Relaxed structures: R-3m SmSI(0001) on R-3m Ba3Nb2O8(0001)

7 cells of SmSI(0001) on 4 of Ba3Nb2O8(0001), with [5-4-10] along [1-210]; the film is strained by −0.4% and −0.4% in the plane and +0.6% along its normal. The learned potential PET-MAD placed the film on the substrate, for up to three pairs of terminations. DFT then relaxed up to 6 Å on each side of the interface, with the rest of the substrate held and the rest of the film rigid, and the same atoms of each slab alone.

The interface (36 Ba, 28 I, 24 Nb, 96 O, 28 S and 28 Sm atoms), relaxed in r2SCAN+rVV10:
240
Lattice="12.0121 0 0 -6.0061 10.4028 0 0 0 56" pbc="T T F"
Ba 3 5.2 7.356
Ba 9.006 5.2 7.356
Ba -0.003 10.402 7.356
Ba 6.003 10.402 7.356
O 2.592 0.048 7.934
O 8.598 0.048 7.934
O 4.671 2.223 7.947
O 10.677 2.223 7.947
O -0.411 5.249 7.934
O 5.595 5.249 7.934
O 1.668 7.424 7.947
O 7.674 7.424 7.947
O 1.748 2.94 7.957
O 7.754 2.94 7.957
O -1.255 8.142 7.957
O 4.751 8.142 7.957
Nb 3.003 1.732 8.567
Nb 9.009 1.732 8.567
Nb 0 6.933 8.567
Nb 6.006 6.933 8.567
O -2.994 5.19 9.79
O 3.012 5.19 9.79
O -5.997 10.392 9.79
O 0.009 10.392 9.79
Ba -0.007 3.478 10.006
Ba 5.999 3.478 10.006
Ba -3.01 8.679 10.006
Ba 2.996 8.679 10.006
O 3.01 1.703 10.414
O 9.016 1.703 10.414
O 0.007 6.904 10.414
O 6.013 6.904 10.414
Nb 0 0 11.636
Nb 6.006 0 11.636
Nb -3.003 5.202 11.636
Nb 3.003 5.202 11.636
O 0 1.741 12.251
O 6.006 1.741 12.251
O -1.495 4.331 12.251
O 1.495 4.331 12.251
O 4.511 4.331 12.251
O 7.501 4.331 12.251
O -3.003 6.943 12.251
O 3.003 6.943 12.251
O -4.498 9.532 12.251
O -1.508 9.532 12.251
O 1.508 9.532 12.251
O 4.498 9.532 12.251
Ba 3.003 1.734 12.947
Ba 9.009 1.734 12.947
Ba 0 6.935 12.947
Ba 6.006 6.935 12.947
Ba 0 3.468 14.342
Ba 6.006 3.468 14.342
Ba -3.003 8.669 14.342
Ba 3.003 8.669 14.342
O 1.508 0.871 15.039
O 4.498 0.871 15.039
O 7.514 0.871 15.039
O 10.504 0.871 15.039
O 3.003 3.46 15.039
O 9.009 3.46 15.039
O -1.495 6.072 15.039
O 1.495 6.072 15.039
O 4.511 6.072 15.039
O 7.501 6.072 15.039
O 0 8.662 15.039
O 6.006 8.662 15.039
Nb 0 0 15.663
Nb 6.006 0 15.663
Nb -3.003 5.201 15.663
Nb 3.003 5.201 15.663
O 0 3.468 16.903
O 6.006 3.468 16.903
O -3.003 8.669 16.903
O 3.003 8.669 16.903
Ba 3.003 1.734 17.203
Ba 9.009 1.734 17.203
Ba 0 6.935 17.203
Ba 6.006 6.935 17.203
O 0 0 17.503
O 6.006 0 17.503
O -3.003 5.201 17.503
O 3.003 5.201 17.503
Nb 0 3.468 18.742
Nb 6.006 3.468 18.742
Nb -3.003 8.669 18.742
Nb 3.003 8.669 18.742
O 3.003 0.007 19.367
O 9.009 0.007 19.367
O 1.508 2.597 19.367
O 4.498 2.597 19.367
O 7.514 2.597 19.367
O 10.504 2.597 19.367
O 0 5.209 19.367
O 6.006 5.209 19.367
O -1.495 7.798 19.367
O 1.495 7.798 19.367
O 4.511 7.798 19.367
O 7.501 7.798 19.367
Ba 0 0 20.064
Ba 6.006 0 20.064
Ba -3.003 5.201 20.064
Ba 3.003 5.201 20.064
Ba 3.003 1.734 21.458
Ba 9.009 1.734 21.458
Ba 0 6.935 21.458
Ba 6.006 6.935 21.458
O 0 1.726 22.155
O 6.006 1.726 22.155
O -1.508 4.338 22.155
O 1.508 4.338 22.155
O 4.498 4.338 22.155
O 7.514 4.338 22.155
O -3.003 6.928 22.155
O 3.003 6.928 22.155
O -4.511 9.54 22.155
O -1.495 9.54 22.155
O 1.495 9.54 22.155
O 4.511 9.54 22.155
Nb 0.015 3.464 22.76
Nb 6.002 3.47 22.775
Nb -3.005 8.677 22.769
Nb 3.014 8.667 22.768
O 3.348 1.674 23.967
O 6.287 6.978 24.024
O 8.746 1.405 24.058
O -0.117 6.62 24.084
Ba 6.048 0.187 24.383
Ba 2.804 5.133 24.385
Ba -3.009 5.408 24.4
Ba 5.892 10.227 24.37
O 0.35 3.374 24.572
O 5.994 3.439 24.624
O 3.282 8.584 24.593
O -3.045 8.679 24.616
Nb 3.022 1.647 25.776
Nb 5.99 6.842 25.844
Nb 8.975 1.79 25.86
Nb -0.039 6.974 25.909
O 9.675 3.483 26.132
O 0.649 8.666 26.235
O 1.417 0.887 26.308
O 4.343 6.161 26.34
O 10.229 0.607 26.539
O 3.085 3.349 26.495
O 4.336 0.642 26.573
O 1.123 5.745 26.647
O 7.251 5.722 26.573
O -1.728 6.778 26.627
O 6.125 8.524 26.608
O 7.36 1.544 26.71
Ba 0.135 3.259 26.964
Ba 3.139 8.593 27.024
Ba 5.729 3.543 27.058
Ba -3.214 8.838 27.054
I 3.144 1.393 30.207
I 4.009 5.851 30.207
I 0.567 8.82 30.214
I 4.881 10.319 30.213
I 7.488 2.869 30.272
I -0.309 4.421 30.326
I -3.732 7.269 30.292
Sm 8.3 0.392 32.238
Sm 4.866 3.37 32.248
Sm 5.72 7.834 32.242
Sm -1.994 9.317 32.248
Sm 0.583 1.883 32.255
Sm 9.147 4.85 32.285
Sm 1.44 6.36 32.252
S 5.725 0.895 33.021
S 10.02 2.368 33.031
S 2.296 3.872 33.021
S 6.566 5.355 33.033
S -1.137 6.846 33.035
S 3.156 8.33 33.023
S -4.568 9.81 33.022
S 8.299 0.4 35.089
S 0.577 1.886 35.089
S 4.867 3.372 35.089
S 9.157 4.858 35.089
S 1.435 6.345 35.089
S 5.725 7.831 35.089
S -1.997 9.317 35.089
Sm 5.726 0.895 35.863
Sm 10.016 2.382 35.863
Sm 2.294 3.868 35.863
Sm 6.584 5.354 35.863
Sm -1.139 6.84 35.863
Sm 3.151 8.326 35.863
Sm -4.571 9.812 35.863
I 3.151 1.393 37.873
I 7.441 2.879 37.873
I -0.282 4.365 37.873
I 4.009 5.851 37.873
I -3.714 7.337 37.873
I 0.576 8.823 37.873
I 4.867 10.309 37.873
I 8.3 0.401 41.206
I 0.578 1.887 41.206
I 4.868 3.373 41.206
I 9.158 4.859 41.206
I 1.436 6.346 41.206
I 5.726 7.832 41.206
I -1.996 9.318 41.206
Sm 5.726 0.897 43.22
Sm 10.016 2.383 43.22
Sm 2.294 3.869 43.22
Sm 6.584 5.355 43.22
Sm -1.138 6.841 43.22
Sm 3.152 8.327 43.22
Sm -4.57 9.813 43.22
S 3.152 1.392 43.993
S 7.442 2.878 43.993
S -0.28 4.364 43.993
S 4.01 5.851 43.993
S -3.713 7.337 43.993
S 0.578 8.823 43.993
S 4.868 10.309 43.993
S 5.726 0.896 45.999
S 10.017 2.382 45.999
S 2.294 3.868 45.999
S 6.585 5.354 45.999
S -1.138 6.84 45.999
S 3.152 8.326 45.999
S -4.57 9.813 45.999
Sm 3.152 1.39 46.726
Sm 7.442 2.876 46.726
Sm -0.28 4.362 46.726
Sm 4.01 5.848 46.726
Sm -3.712 7.335 46.726
Sm 0.578 8.821 46.726
Sm 4.868 10.307 46.726
I 8.299 0.402 48.676
I 0.577 1.889 48.676
I 4.867 3.375 48.676
I 9.157 4.861 48.676
I 1.435 6.347 48.676
I 5.725 7.833 48.676
I -1.997 9.319 48.676

The strained slab of R-3m SmSI(0001) alone (28 I, 28 S and 28 Sm atoms), relaxed in r2SCAN+rVV10:
84
Lattice="12.0121 0 0 -6.0061 10.4028 0 0 0 32" pbc="T T F"
I 3.154 1.389 6.712
I 7.444 2.875 6.712
I -0.278 4.361 6.712
I 4.012 5.847 6.712
I -3.71 7.333 6.712
I 0.58 8.819 6.712
I 4.87 10.306 6.712
Sm 8.302 0.398 8.718
Sm 0.58 1.884 8.718
Sm 4.87 3.37 8.718
Sm 9.16 4.856 8.718
Sm 1.438 6.343 8.718
Sm 5.728 7.829 8.718
Sm -1.994 9.315 8.718
S 5.728 0.893 9.491
S 10.018 2.38 9.491
S 2.296 3.866 9.491
S 6.586 5.352 9.491
S -1.136 6.838 9.491
S 3.154 8.324 9.491
S -4.568 9.81 9.491
S 8.303 0.399 11.549
S 0.58 1.885 11.549
S 4.871 3.371 11.549
S 9.161 4.857 11.549
S 1.438 6.343 11.549
S 5.729 7.829 11.549
S -1.994 9.315 11.549
Sm 5.729 0.894 12.323
Sm 10.019 2.38 12.323
Sm 2.297 3.866 12.323
Sm 6.587 5.352 12.323
Sm -1.135 6.838 12.323
Sm 3.155 8.324 12.323
Sm -4.567 9.81 12.323
I 3.154 1.391 14.333
I 7.444 2.877 14.333
I -0.278 4.363 14.333
I 4.012 5.849 14.333
I -3.71 7.335 14.333
I 0.58 8.822 14.333
I 4.87 10.308 14.333
I 8.303 0.4 17.666
I 0.581 1.886 17.666
I 4.871 3.372 17.666
I 9.161 4.858 17.666
I 1.439 6.344 17.666
I 5.729 7.83 17.666
I -1.993 9.316 17.666
Sm 5.729 0.895 19.68
Sm 10.019 2.381 19.68
Sm 2.297 3.868 19.68
Sm 6.587 5.354 19.68
Sm -1.135 6.84 19.68
Sm 3.155 8.326 19.68
Sm -4.567 9.812 19.68
S 3.155 1.391 20.453
S 7.445 2.877 20.453
S -0.277 4.363 20.453
S 4.013 5.849 20.453
S -3.709 7.335 20.453
S 0.581 8.821 20.453
S 4.871 10.307 20.453
S 5.73 0.894 22.459
S 10.02 2.38 22.459
S 2.298 3.866 22.459
S 6.588 5.353 22.459
S -1.134 6.839 22.459
S 3.156 8.325 22.459
S -4.566 9.811 22.459
Sm 3.155 1.389 23.186
Sm 7.445 2.875 23.186
Sm -0.277 4.361 23.186
Sm 4.013 5.847 23.186
Sm -3.709 7.333 23.186
Sm 0.581 8.819 23.186
Sm 4.871 10.305 23.186
I 8.303 0.401 25.136
I 0.581 1.887 25.136
I 4.871 3.373 25.136
I 9.161 4.859 25.136
I 1.439 6.345 25.136
I 5.729 7.831 25.136
I -1.993 9.318 25.136
